Relaxed structures: Sb3Rh on amorphous SiO2

The learned potential PET-MAD made the oxide and the electrode by melting and quenching. DFT then relaxed the atoms toward forces of 0.1 eV/Å.

A periodic stack of oxide and electrode (O68Rh12Sb36Si34), relaxed in r2SCAN:
150
Lattice="10.5 0 0 0 10.5 0 0 0 26.2509" pbc="T T T"
O 4.889 10.275 0.041
O 1.54 3.498 0.121
Si 5.117 1.375 0.194
Si 1.972 7.6 0.285
O 1.493 6.052 0.413
O 6.25 7.986 0.35
O 3.697 2.066 0.486
Si 4.781 8.729 0.505
O 8.742 9.115 0.513
O 8.021 3.477 0.734
Si 2.499 2.85 1.225
Si 7.634 8.191 1.218
O 6.184 1.668 1.366
O 1.568 8.565 1.53
O 8.417 6.847 1.75
Si 7.533 2.385 1.905
O 1.517 1.868 2.044
O 4.428 8.869 2.07
O 8.633 1.225 2.268
O 3.142 3.916 2.278
O 7.098 8.93 2.543
Si 1.312 9.139 3.049
Si 5.594 9.035 3.137
O 10.232 9.637 3.052
Si 8.722 6.462 3.293
O 7.142 3.047 3.35
Si 9.304 0.413 3.537
Si 1.464 1.498 3.622
O 2.087 10.473 3.62
O 9.909 5.377 3.749
O 5.567 10.475 3.841
Si 3.27 3.892 3.902
O 7.345 5.98 4.007
O 1.915 7.92 3.962
O 5.352 7.816 4.138
O 10.432 1.427 4.173
O 2.275 2.678 4.412
O 4.753 3.473 4.361
O 2.967 5.401 4.448
O 9.375 7.573 4.359
O 8.137 0.021 4.636
Si 6.267 3.069 4.735
Si 2.467 6.837 5.046
Si 6.562 0.126 5.123
Si 10.068 6.29 5.165
O 6.332 1.661 5.576
Si 7.331 5.691 5.624
Si 5.291 7.888 5.74
O 6.84 4.166 5.783
O 1.042 6.439 5.806
O 3.681 7.495 5.981
O 5.977 9.387 6.1
O 8.877 5.819 6.197
O 6.282 6.734 6.326
Sb 0.601 9.84 7.247
Sb 9.036 1.312 8.196
Sb 1.212 4.053 8.492
Sb 3.724 2.565 8.66
Sb 10.468 7.63 9.058
Sb 2.755 10.31 9.063
Sb 8.06 9.285 9.207
Sb 5.689 5.523 9.942
Rh 0.102 10.222 9.976
Sb 8.482 4.971 10.387
Sb 6.633 1.697 10.517
Sb 0.207 2.293 10.476
Sb 2.625 5.285 10.652
Rh 4.63 3.38 10.975
Sb 4.444 8.383 11.075
Rh 6.666 9.653 11.449
Rh 8.639 2.917 11.938
Sb 0.609 6.975 12.042
Sb 8.011 7.446 12.024
Sb 1.87 9.684 11.955
Sb 8.964 0.25 12.129
Sb 2.673 2.258 12.394
Rh 6.605 5.166 12.442
Rh 2.069 4.974 13.306
Sb 4.43 6.265 13.405
Sb 6.877 2.948 13.798
Sb 5.616 10.41 13.757
Sb 10.232 3.807 13.9
Rh 4.474 2.304 14.235
Rh 9.276 1.369 14.412
Sb 7.706 6.324 14.668
Rh 1.64 2.14 14.832
Sb 0.625 10.15 14.86
Sb 0.905 6.679 15.094
Rh 5.63 4.732 15.355
Sb 3.491 0.293 15.67
Sb 3.021 4.181 15.724
Sb 5.389 7.483 15.906
Sb 7.526 0.218 16.006
Rh 9.507 5.166 16.14
Rh 7.731 2.897 16.237
Sb 10.257 2.553 16.778
Sb 5.258 2.42 16.937
Sb 2.495 7.48 17.417
Sb 7.025 4.993 17.617
Sb 0.423 9.439 17.648
Sb 9.101 7.171 18.035
Sb 0.718 5.267 18.203
O 3.055 9.821 20.19
O 3.059 2.171 20.348
O 4.344 4.672 20.365
O 7.574 0.537 20.488
O 4.717 7.429 20.521
O 9.668 9.231 20.692
O 5.526 2.387 20.938
Si 4.237 8.949 20.941
Si 2.674 0.729 20.989
O 5.338 10.159 20.997
Si 4.116 3.203 21.063
O 1.067 0.681 21.15
Si 6.232 0.995 21.304
Si 4.634 5.979 21.327
Si 8.324 9.901 21.375
Si 0.1 10.069 21.78
O 7.266 8.846 22.022
O 5.94 5.523 22.26
O 3.357 6.043 22.346
O 3.676 8.675 22.442
O 9.264 0.204 22.49
O 3.434 0.722 22.457
O 3.572 3.501 22.586
O 6.782 1.223 22.826
O 0.895 9.146 22.828
Si 3.832 9.954 23.419
Si 3.292 4.861 23.468
Si 6.663 8.725 23.546
O 5.417 9.782 23.849
Si 6.009 5.722 23.92
O 6.002 7.332 23.949
Si 7.135 1.714 24.324
O 8.142 2.98 24.334
O 1.876 4.915 24.258
O 8.05 8.849 24.362
Si 1.153 9.39 24.409
O 4.593 5.094 24.456
O 2.663 10.016 24.558
O 7.243 5.228 24.891
O 10.393 10.22 25.019
O 5.712 2 25.063
O 1.163 7.999 25.192
O 7.913 0.68 25.301
Si 8.835 9.87 25.336
Si 8.344 4.124 25.477
O 9.884 4.726 25.461
Si 1.022 4.838 25.663
O 3.57 7.812 26.186

A periodic stack of oxide and electrode (O68Rh12Sb36Si34), relaxed in r2SCAN:
150
Lattice="10.5 0 0 0 10.5 0 0 0 27.2833" pbc="T T T"
O 1.324 6.352 0.096
O 3.542 0.479 0.204
O 2.581 4.051 0.719
O 5.206 9.039 0.953
Si 6.599 8.248 1.108
O 9.963 8.036 1.174
Si 0.428 6.755 1.393
Si 4.16 10.169 1.432
O 7.745 9.318 1.48
O 10.077 5.4 1.683
O 1.601 1.811 2.024
O 9.961 0.076 2.059
Si 2.354 3.271 2.142
Si 9.217 9.14 2.117
O 2.909 9.353 2.066
O 6.436 7.095 2.273
O 4.893 0.779 2.36
O 9.81 2.787 2.544
O 1.357 7.236 2.648
Si 0.163 1.389 2.707
O 3.744 3.041 2.924
Si 10.299 4.31 2.871
O 3.884 7.033 2.997
O 1.411 4.197 3.087
Si 2.651 8.098 3.052
Si 5.374 7.432 3.446
Si 4.487 1.757 3.574
O 9.012 8.546 3.623
O 5.488 9.075 3.723
O 9.62 5.018 4.122
O 0.425 0.91 4.25
O 5.743 2.361 4.415
O 2.555 8.784 4.521
O 3.539 0.896 4.568
O 8.474 2.387 4.791
O 5.647 7.137 5.049
O 7.176 4.632 5.092
Si 6.99 2.988 5.19
Si 8.768 8.447 5.227
Si 5.769 8.784 5.326
Si 8.688 5.238 5.407
Si 3.124 10.054 5.378
Si 0.297 0.297 5.747
O 8.754 6.862 5.7
O 7.317 9.102 5.692
O 9.917 9.416 5.869
O 4.534 9.527 6.11
O 1.824 10.484 6.28
Si 8.918 2.585 6.406
O 9.326 4.201 6.543
O 10.074 1.463 6.662
O 7.275 2.546 6.784
Sb 1.767 4.573 8.134
Sb 3.904 7.301 8.609
Sb 6.705 8.321 8.982
Sb 9.349 2.417 9.596
Sb 3.39 2.6 9.716
Sb 0.521 6.393 9.88
Sb 5.959 4.756 9.995
Rh 3.408 5.257 10.168
Rh 0.868 3.836 10.565
Sb 1.087 1.1 10.943
Sb 2.6 8.121 11.015
Sb 7.855 6.707 11.075
Rh 5.163 7.32 11.1
Sb 5.713 9.941 11.127
Sb 7.219 2.115 11.645
Rh 4.86 3.456 12.001
Sb 9.444 4.111 12.36
Sb 9.568 9.11 12.502
Sb 2.577 4.537 12.559
Rh 7.053 8.476 12.919
Sb 3.509 1.393 12.957
Rh 0.922 2.571 13.17
Sb 0.697 6.944 13.491
Sb 4.864 7.223 13.711
Rh 8.267 2.445 14.105
Sb 6.876 0.155 14.465
Sb 10.187 0.608 14.546
Sb 5.838 3.471 14.457
Sb 7.758 6.602 14.737
Rh 9.849 5.054 14.756
Sb 2.563 8.877 14.808
Rh 2.187 0.937 15.217
Rh 8.707 8.976 15.351
Sb 1.3 3.376 15.717
Sb 3.063 5.605 15.975
Rh 5.64 5.656 15.986
Sb 4.665 1.309 16.116
Sb 8.848 3.292 16.486
Sb 10.41 7.069 16.593
Sb 5.083 8.192 16.936
Rh 2.348 7.778 17.144
Sb 9.222 0.158 17.46
Sb 1.658 10.359 17.642
Sb 4.601 3.998 17.928
Sb 8.052 8.127 17.863
Sb 7.226 5.146 18.047
Sb 2.557 5.841 19.145
Sb 3.674 8.339 19.427
O 0.08 3.304 20.096
O 2.427 2.266 20.862
O 4.891 1.066 21.12
Si 0.833 2.241 21.137
O 0.293 0.707 21.215
O 6.031 5.795 21.158
O 0.005 8.427 21.315
Si 10.126 4.254 21.392
O 8.51 4.36 21.386
Si 3.843 2.26 21.616
O 4.535 3.7 21.657
O 0.179 5.767 21.695
Si 7.476 5.5 21.912
O 8.342 6.866 21.969
Si 0.169 9.861 22.118
Si 9.946 7.142 22.163
O 0.382 3.201 22.413
Si 5.221 4.976 22.362
Si 4.836 0.422 22.638
O 4.144 9.466 22.789
O 1.5 9.736 23.036
O 9.298 9.897 23.021
O 3.734 1.585 23.114
O 6.656 4.815 23.19
O 4.097 5.649 23.279
O 6.214 0.532 23.471
O 10.099 7.566 23.752
Si 2.846 9.233 23.771
O 2.758 7.674 24.186
Si 9.15 8.816 24.258
O 7.704 8.124 24.497
O 10.341 1.769 24.579
Si 3.794 6.504 24.627
Si 6.304 0.634 25.103
O 5.2 7.193 25.067
O 3.117 10.09 25.099
O 7.777 1.194 25.522
Si 6.455 8.095 25.536
O 9.558 9.762 25.532
Si 9.385 0.9 25.628
O 5.006 1.48 25.602
O 3.133 5.521 25.747
O 6.055 9.653 25.697
O 2.305 1.969 25.781
Si 0.752 2.411 25.823
Si 3.503 0.904 25.953
O 0.862 4.027 26.039
Si 1.983 4.98 26.785
O 10.225 1.6 26.886
O 6.928 7.536 26.979

A periodic stack of oxide and electrode (O68Rh12Sb36Si34), relaxed in r2SCAN:
150
Lattice="10.5 0 0 0 10.5 0 0 0 27.6848" pbc="T T T"
Si 3.055 5.497 0.093
Si 1.787 9.707 0.444
O 1.477 5.656 0.495
Si 0.446 6.92 0.49
O 0.666 2.197 0.594
O 1.262 8.252 0.866
O 6.446 8.541 1.072
O 3.87 4.679 1.259
Si 4.024 3.05 1.412
O 9.723 6.817 1.536
O 1.816 0.153 1.754
Si 1.347 1.695 1.996
O 5.294 2.434 2.201
O 2.688 2.575 2.205
O 7.14 0.406 2.341
Si 6.859 9.277 2.432
Si 9.348 7.298 3.027
O 8.193 8.48 3.02
Si 6.37 1.64 3.116
O 0.293 1.818 3.228
O 5.425 9.176 3.219
O 7.284 2.803 3.771
O 8.839 5.964 3.784
O 0.283 7.656 3.765
O 3.217 0.301 4.339
Si 4.717 10.107 4.341
O 5.696 0.9 4.41
O 0.043 3.961 4.685
Si 10.491 2.326 4.76
Si 9.501 5.171 5.035
O 4.624 4.929 5.104
O 2.272 6.023 5.115
Si 1.035 7.106 5.115
Si 7.641 3.034 5.348
O 8.999 2.037 5.446
O 1.189 1.617 5.625
O 4.583 9.05 5.554
Si 2.71 1.035 5.742
O 8.221 4.496 5.738
O 1.699 8.432 5.759
O 10.339 6.287 5.887
O 3.715 2.293 5.991
Si 4.665 3.608 6.138
Si 3.57 5.794 6.103
O 6.214 3.025 6.198
Si 3.19 8.761 6.354
O 3.652 7.246 6.907
O 2.862 10.322 6.877
O 3.795 4.573 7.229
Sb 8.82 6.94 8.678
Sb 8.258 3.985 9.146
Sb 0.279 2.411 9.366
Sb 0.6 5.655 9.898
Sb 9.849 9.908 10.15
Sb 4.2 3.631 10.541
Sb 6.932 7.914 10.689
Sb 4.501 0.724 10.845
Sb 2.017 8.18 10.753
Sb 7.425 1.757 11.133
Rh 8.516 5.722 11.112
Rh 1.579 3.672 11.288
Rh 9.978 1.552 11.881
Rh 8.091 9.842 12.103
Sb 6.62 4.368 12.345
Sb 4.429 7.583 12.258
Sb 2.027 1.194 12.364
Rh 0.881 6.352 12.55
Rh 0.473 9.397 12.519
Sb 9.829 4.017 12.603
Sb 8.992 7.551 12.923
Sb 3.189 4.932 12.994
Sb 5.898 0.323 13.394
Sb 9.29 0.445 14.188
Sb 1.971 8.093 14.221
Rh 4.584 8.785 14.6
Sb 6.126 6.521 15.029
Rh 7.922 8.737 14.963
Sb 2.972 0.453 15.087
Sb 0.531 5.05 15.135
Rh 0.52 9.739 15.69
Sb 4.872 3.297 15.928
Sb 9.848 7.554 16.428
Sb 0.508 1.818 16.465
Sb 8.703 4.122 16.574
Sb 6.158 9.417 16.713
Sb 3.385 7.693 16.782
Rh 7.562 6.638 17.185
Rh 3.042 1.85 17.297
Rh 4.848 5.607 17.297
Sb 2.472 4.432 17.652
Sb 5.829 1.632 18.029
Sb 1.92 9.945 17.994
Sb 9.803 5.716 18.721
Sb 6.838 4.682 18.899
Sb 5.838 7.645 18.924
Sb 3.663 2.171 19.835
Sb 4.082 5.073 19.97
O 8.127 1.524 20.441
O 10.486 2.586 20.981
O 0.065 10.423 20.976
Si 9.606 1.233 21.187
O 0.64 7.661 21.303
O 1.209 4.949 21.672
O 6.216 0.205 21.762
Si 7.33 1.388 21.903
Si 0.332 9.133 21.974
Si 0.457 3.574 22.164
Si 1.184 6.468 22.296
O 8.803 1.105 22.625
O 9.404 8.965 22.688
O 2.644 6.972 22.818
O 6.627 2.498 22.892
O 4.308 9.053 22.899
O 1.617 9.37 22.982
O 9.69 4.064 23.081
Si 5.592 10.003 23.109
O 1.371 2.651 23.152
Si 2.902 8.451 23.465
O 0.191 6.401 23.589
O 6.886 9.232 23.695
Si 8.48 9.113 23.981
O 5.15 0.714 24.106
Si 10.128 5.052 24.306
Si 6.035 2.063 24.366
Si 1.34 2.822 24.769
O 8.614 7.745 24.767
O 9.003 10.31 24.931
O 0.907 4.366 25.044
O 5.176 3.208 25.109
O 2.995 8.314 25.085
O 7.193 1.671 25.413
O 2.762 2.386 25.353
O 8.931 5.308 25.358
O 0.262 1.942 25.563
Si 8.817 6.795 26.013
Si 8.102 0.523 26.066
Si 3.914 3.19 26.125
O 5.338 8.355 26.278
O 3.365 4.678 26.411
Si 3.756 8.289 26.524
O 10.24 7.074 26.732
O 7.323 9.819 26.767
Si 0.077 1.33 27.04
O 7.556 7.07 26.978
O 0.767 10.367 27.067
O 8.988 1.201 27.227
Si 6.671 8.422 27.178
O 3.236 9.541 27.42
O 3.558 6.981 27.451
O 4.173 2.484 27.568

A periodic stack of oxide and electrode (O68Rh12Sb36Si34), relaxed in r2SCAN:
150
Lattice="10.5 0 0 0 10.5 0 0 0 26.8116" pbc="T T T"
O 5.651 5.524 0.136
Si 6.929 4.534 0.171
Si 4.113 5.945 0.421
O 10.183 3.333 0.611
O 8.296 5.271 0.624
O 2.236 2.556 0.677
O 8.229 10.069 0.97
O 6.721 3.315 1.225
O 0.309 5.847 1.187
O 3.977 7.339 1.24
Si 2.969 8.605 1.236
Si 9.652 4.711 1.296
O 3.469 4.798 1.352
Si 3.101 3.306 1.81
O 1.533 8.136 1.815
O 9.373 7.901 1.915
O 4.443 2.431 2.01
Si 0.3 7.162 2.144
O 3.597 9.784 2.137
Si 8.702 9.308 2.317
Si 5.928 2.807 2.543
O 9.372 4.511 2.889
O 2.153 3.442 3.111
O 7.367 9.21 3.223
O 9.852 10.045 3.185
O 6.773 1.624 3.311
O 6.615 6.696 3.63
O 5.71 3.965 3.674
O 0.306 6.603 3.679
Si 3.859 9.948 3.708
O 0.005 1.931 3.788
Si 6.439 8.262 4.121
O 4.274 0.949 4.164
Si 9.966 5.302 4.188
O 4.947 8.848 4.182
Si 1.157 2.967 4.277
Si 9.995 0.538 4.446
O 2.439 9.807 4.479
Si 7.2 1.447 4.9
O 0.46 4.269 4.951
O 8.554 0.663 5.125
O 8.736 5.759 5.137
Si 7.224 6.32 5.13
O 2.019 2.083 5.314
Si 5.944 3.82 5.279
O 7.311 2.96 5.483
Si 2.049 0.462 5.576
O 7.056 7.884 5.622
O 0.465 0.094 5.693
Si 4.583 1.305 5.747
O 6.091 0.694 5.842
O 4.723 2.932 5.919
O 6.224 5.285 5.885
O 3.387 0.514 6.559
Sb 3.945 5.589 8.392
Sb 0.468 1.27 9.119
Sb 10.019 8.115 9.096
Sb 7.949 0.736 9.242
Sb 1.619 4.016 9.178
Sb 4.7 1.469 9.308
Sb 2.764 8.394 9.318
Sb 6.581 5.265 9.71
Sb 5.864 8.569 9.755
Rh 4.014 3.692 10.462
Rh 6.754 2.712 10.568
Sb 9.296 3.207 10.759
Rh 8.182 9.165 10.933
Rh 4.481 6.548 10.957
Rh 3.931 10.083 11.049
Sb 8.865 6.551 11.102
Sb 0.311 9.885 11.358
Sb 2.23 5.246 11.726
Rh 1.924 7.854 11.769
Sb 6.376 0.476 11.941
Sb 3.335 1.864 12.28
Sb 5.638 4.523 12.353
Sb 0.494 2.033 12.847
Sb 4.178 8.255 12.914
Sb 8.265 8.561 13.547
Sb 0.308 7.172 13.811
Sb 8.779 4.153 14.499
Sb 2.257 4.629 14.63
Rh 3.399 2.234 14.906
Sb 6.403 6.555 14.875
Sb 2.39 10.187 14.889
Sb 9.287 0.667 15.02
Sb 5.557 0.75 15.08
Rh 0.532 2.856 15.321
Rh 4.739 8.668 15.434
Rh 7.459 2.313 15.911
Sb 5.304 3.863 16.017
Sb 3.04 6.995 16.547
Sb 7.302 8.582 16.605
Sb 0.296 8.122 16.735
Rh 0.721 0.29 16.77
Rh 3.71 0.452 17.072
Sb 9.39 3.995 17.256
Sb 2.164 2.522 17.392
Sb 8.846 1.211 17.924
Sb 5.75 1.889 18.071
Sb 4.72 8.758 18.217
Sb 1.986 9.747 18.775
O 4.319 4.528 19.799
O 2.03 2.741 20.813
O 6.892 3.818 20.798
Si 3.11 4.033 20.843
O 9.727 3.736 20.864
Si 5.447 4.574 21.043
O 1.792 5.046 21.001
O 8.336 1.575 21.289
O 9.779 9.675 21.279
Si 0.801 3.754 21.357
Si 8.267 3.197 21.457
O 5.786 6.092 21.52
O 8.008 7.504 21.62
O 4.284 3.908 22.038
Si 9.108 0.443 22.133
Si 8.993 8.602 22.268
Si 6.767 6.91 22.511
O 0.674 3.546 22.956
O 8.108 3.478 23.037
O 8.172 9.877 22.974
O 10.132 1.134 23.177
O 6.13 8.199 23.25
O 9.893 7.836 23.374
O 1.608 5.78 23.703
O 7.303 5.915 23.659
Si 0.63 4.585 24.171
Si 8.057 4.596 24.2
O 2.755 8.046 24.188
O 4.462 10.052 24.341
O 9.596 4.975 24.53
Si 5.793 9.073 24.567
Si 10.393 0.704 24.724
O 0.556 9.735 24.729
Si 2.14 6.725 24.881
Si 10.313 8.302 24.882
Si 3.611 8.954 25.207
O 0.842 1.673 25.544
O 7.244 4.014 25.469
O 1.318 4.119 25.546
O 6.836 9.881 25.453
O 9.01 0.686 25.552
O 0.776 7.246 25.618
O 4.975 8.092 25.595
O 9.005 8.519 25.797
O 3.2 6.064 25.893
Si 8.256 9.909 26.179
Si 0.993 2.91 26.55
O 2.802 9.259 26.566

A periodic stack of oxide and electrode (O68Rh12Sb36Si34), relaxed in r2SCAN:
150
Lattice="10.5 0 0 0 10.5 0 0 0 27.1781" pbc="T T T"
O 5.922 4.469 0.071
Si 0.95 6.13 0.24
O 1.587 1.855 0.443
Si 0.644 3.192 0.62
O 4.819 8.097 0.668
O 7.648 9.637 0.738
O 1.165 4.679 0.951
O 1.115 9.795 0.962
O 0.488 7.236 1.34
Si 5.836 5.173 1.508
O 4.348 5.781 1.725
O 7.081 6.281 1.665
O 10.068 2.93 1.82
Si 4.18 7.395 1.966
Si 1.211 8.542 1.993
O 6.592 0.843 2.246
Si 7.726 10.134 2.242
O 2.722 8.025 2.26
O 9.208 0.216 2.569
O 6.416 4.35 2.836
O 9.081 5.037 3.133
Si 7.554 5.553 3.077
Si 9.879 3.635 3.269
O 5.058 7.678 3.264
O 7.438 8.936 3.317
O 0.531 9.071 3.389
Si 5.793 1.113 3.601
Si 10.309 10.495 3.752
O 1.008 1.123 3.916
O 4.442 1.955 3.931
O 0.843 3.747 4.004
Si 6.385 7.948 4.115
O 5.375 10.138 4.128
O 9.022 2.7 4.266
O 7.235 6.557 4.303
O 6.867 1.647 4.677
Si 1.211 2.435 4.905
O 9.44 0.211 5.141
Si 4.008 1.799 5.528
Si 9.231 1.781 5.602
O 2.634 2.588 5.629
O 5.783 8.293 5.636
Si 5.26 9.826 5.728
O 3.877 0.206 5.997
O 0.175 2.273 6.155
Si 6.628 1.626 6.28
O 5.217 2.431 6.471
O 6.358 0.076 6.683
O 8.108 2.057 6.765
Sb 0.532 4.606 8.555
Sb 10.248 7.41 9.359
Sb 4.431 9.855 9.482
Sb 3.709 2.239 9.831
Sb 9.165 2.973 10.076
Sb 7.742 6.192 10.138
Sb 7.216 9.53 10.415
Sb 0.564 0.581 10.563
Rh 1.323 3.02 10.578
Sb 2.31 5.785 10.645
Rh 10.127 5.232 11.121
Sb 2.813 9.533 11.761
Rh 4.723 0.959 11.895
Rh 3.672 3.807 11.918
Rh 7.048 7.636 12.289
Sb 9.729 7.695 12.263
Sb 5.47 5.527 12.352
Sb 7.208 1.055 12.53
Rh 2.065 1.414 13.009
Sb 8.648 3.906 13.05
Sb 1.329 3.987 13.035
Sb 5.269 9.232 13.339
Sb 10.153 0.468 13.514
Sb 4.45 2.419 13.964
Sb 1.952 7.137 14.075
Rh 10.248 5.729 14.22
Rh 7.143 5.54 14.346
Rh 10.257 2.712 14.826
Sb 8.061 7.817 14.824
Rh 0.044 8.691 14.812
Sb 2.254 10.357 15.142
Sb 4.717 5.85 15.338
Sb 7.886 1.7 15.672
Rh 5.898 3.446 15.945
Sb 5.336 9.815 16.322
Sb 0.305 4.736 16.546
Rh 7.922 9.681 16.626
Sb 7.89 4.957 16.783
Sb 1.056 1.701 16.996
Sb 3.384 4.014 17.187
Sb 0.049 9.339 17.316
Sb 3.717 7.679 17.425
Sb 7.992 7.554 18.235
Sb 4.002 0.595 18.56
Sb 5.816 2.844 18.6
Sb 7.862 0.488 18.932
Sb 5.538 7.175 19.567
O 9.012 4.321 19.997
O 0.914 5.661 20.322
O 0.959 2.93 20.382
Sb 5.677 9.894 20.489
Si 0.067 4.276 20.606
O 2.121 0.508 21.329
O 2.167 8.135 21.354
Si 8.436 4.65 21.539
Si 1.601 6.566 21.537
Si 1.233 1.88 21.622
O 8.322 6.263 21.681
O 9.256 8.703 21.702
O 10.248 1.16 21.846
O 7.118 3.928 22.12
O 2.748 5.52 22.057
O 9.919 4.219 22.155
Si 2.037 9.583 22.177
Si 9.727 10.162 22.344
Si 9.333 7.257 22.481
O 0.375 6.77 22.554
O 2.034 2.906 22.7
O 4.548 3.693 22.936
Si 3 4.228 23.043
O 0.622 9.634 23.012
O 8.343 10.475 23.095
Si 6.11 3.409 23.309
O 3.096 9.764 23.386
O 6.447 1.823 23.565
O 8.884 7.114 24.024
Si 7.736 1.021 24.14
O 8.947 2.065 24.473
O 2.754 4.975 24.504
O 6.44 4.166 24.689
O 2.218 7.75 24.697
Si 2.685 9.322 24.897
Si 2.948 6.398 25.287
O 7.473 0.182 25.504
O 4.523 6.766 25.463
Si 9.055 6.839 25.605
O 1.653 10.34 25.662
O 4.044 9.358 25.762
O 6.494 8.355 25.869
Si 9.282 2.289 26.035
Si 7.107 4.357 26.143
O 7.96 5.73 26.075
O 10.45 6.216 26.15
Si 4.968 8.124 26.246
O 8.991 8.362 26.189
O 10.459 3.347 26.327
Si 7.69 9.312 26.36
O 7.941 3.026 26.611
O 9.894 0.88 26.669
O 2.425 6.374 26.819
Si 0.957 0.446 27.014

A periodic stack of oxide and electrode (O68Rh12Sb36Si34), relaxed in r2SCAN:
150
Lattice="10.5 0 0 0 10.5 0 0 0 25.2215" pbc="T T T"
Si 6.835 10.199 0
Si 6.709 4.979 0.303
Si 3.967 6.095 0.442
O 9.106 2.733 0.492
O 3.099 4.762 0.82
Si 4.165 0.401 0.93
O 5.475 5.794 0.896
Si 0.47 7.262 0.936
O 5.509 9.955 0.909
O 0.737 5.668 1.039
O 9.352 7.439 0.989
O 8.101 10.12 0.988
O 3.519 7.408 1.241
O 1.045 2.991 1.293
O 2.876 9.986 1.251
O 7.901 5.139 1.398
Si 1.686 4.478 1.56
Si 10.056 2.49 1.779
Si 8.518 6.496 2.009
Si 2.788 8.588 2.042
O 4.254 1.553 2.083
O 1.228 8.117 2.11
O 9.921 0.931 2.314
Si 8.427 0.232 2.444
O 7.48 1.515 2.689
O 7.323 7.335 2.696
O 9.576 3.475 2.97
O 9.652 6.21 3.118
O 1.793 4.523 3.177
O 5.776 3.377 3.41
O 3.573 8.916 3.443
Si 4.579 2.21 3.542
O 8.077 9.655 3.632
O 3.569 6.416 3.896
Si 6.881 2.271 3.983
Si 7.424 8.2 4.059
O 3.211 2.63 4.304
O 5.616 1.303 4.493
Si 1.991 3.676 4.546
Si 4.249 7.833 4.458
Si 9.56 3.495 4.589
O 5.86 8.135 4.628
Si 9.779 6.446 4.698
O 8.141 2.705 4.944
O 0.577 2.946 4.981
O 0.835 6.87 5.017
Si 2.422 6.408 5.132
O 8.561 7.505 5.054
O 9.456 4.96 5.288
O 2.372 4.847 5.631
O 3.298 7.656 5.837
Sb 5.41 5.134 7.637
Sb 4.351 1.994 7.835
Sb 8.166 4.795 8.509
Sb 5.844 8.887 8.491
Sb 10.191 10.039 8.523
Sb 1.641 5.958 8.802
Sb 2.814 9.367 8.979
Rh 4.011 7.031 9.139
Sb 2.211 3.219 9.288
Sb 7.199 0.962 9.392
Rh 5.949 3.249 9.559
Rh 4.704 0.456 10.074
Sb 8.366 8.448 10.177
Sb 10.491 1.6 10.445
Sb 5.819 5.764 10.488
Rh 8.362 5.991 10.915
Sb 8.135 3.352 11.22
Sb 4.142 2.761 11.419
Sb 0.434 5.909 11.42
Sb 2.141 0.053 11.625
Sb 3.434 7.107 11.768
Sb 5.64 9.365 12.006
Rh 8.047 8.739 12.802
Sb 9.365 0.531 13.065
Rh 4.151 0.691 13.115
Sb 0.092 8.184 13.291
Sb 0.508 3.647 13.354
Sb 4.068 4.891 13.485
Sb 7.99 5.894 13.597
Rh 8.469 2.831 13.781
Rh 1.375 10.306 14.133
Sb 6.17 1.835 14.214
Sb 3.714 8.842 14.457
Rh 6.22 4.412 14.772
Rh 2.215 4.246 15.195
Sb 6.955 9.154 15.212
Sb 2.911 1.761 15.26
Rh 9.766 4.857 15.437
Rh 9.085 7.602 15.365
Sb 1.423 6.67 15.661
Sb 10 10.012 16.067
Sb 8.834 2.462 16.347
Sb 4.353 5.325 16.567
Sb 7.458 5.824 16.703
Sb 2.355 9.884 16.77
Sb 5.745 2.754 16.921
Sb 0.808 3.618 17.327
Sb 10.077 6.393 17.758
O 7.649 9.987 19.449
O 9.54 1.355 19.731
O 1.934 1.645 19.909
O 6.792 7.159 19.903
O 4.542 2.39 20.148
O 7.1 2.165 20.183
Si 8.078 0.873 20.293
Si 7.193 8.671 20.347
O 1.545 5.54 20.432
Si 0.405 1.729 20.526
O 5.972 4.616 20.598
Si 3.194 1.96 20.925
Si 5.878 3.003 20.855
Si 6.616 6.023 21.124
O 0.233 3.245 21.151
O 6.144 9.375 21.429
Si 1.457 4.261 21.507
O 8.345 8.489 21.529
O 0.488 0.563 21.629
O 2.736 3.299 21.733
Si 1.764 6.582 21.706
O 3.255 7.163 21.654
O 8.062 5.584 21.751
O 8.082 0.509 21.909
O 3.539 0.744 21.942
O 0.802 7.834 22.041
O 5.709 6.802 22.235
Si 7.476 9.571 22.426
O 5.712 2.734 22.468
O 1.479 5.33 22.762
Si 4.324 7.418 22.838
Si 0.427 0.385 23.209
O 8.085 2.771 23.288
Si 8.619 5.658 23.28
O 4.151 8.992 23.307
Si 0.004 8.094 23.438
Si 3.42 10.459 23.357
O 9.302 7.067 23.535
O 9.942 9.628 23.538
O 1.85 10.338 23.709
O 0.038 1.834 23.813
Si 6.587 2.541 23.816
O 9.7 4.521 23.771
O 7.141 9.218 23.957
Si 9.427 2.965 24.142
O 3.947 6.463 24.093
O 7.287 5.641 24.181
O 6.603 1.093 24.478
O 3.978 0.877 24.6
O 0.972 7.811 24.717
O 6.209 3.511 25.063
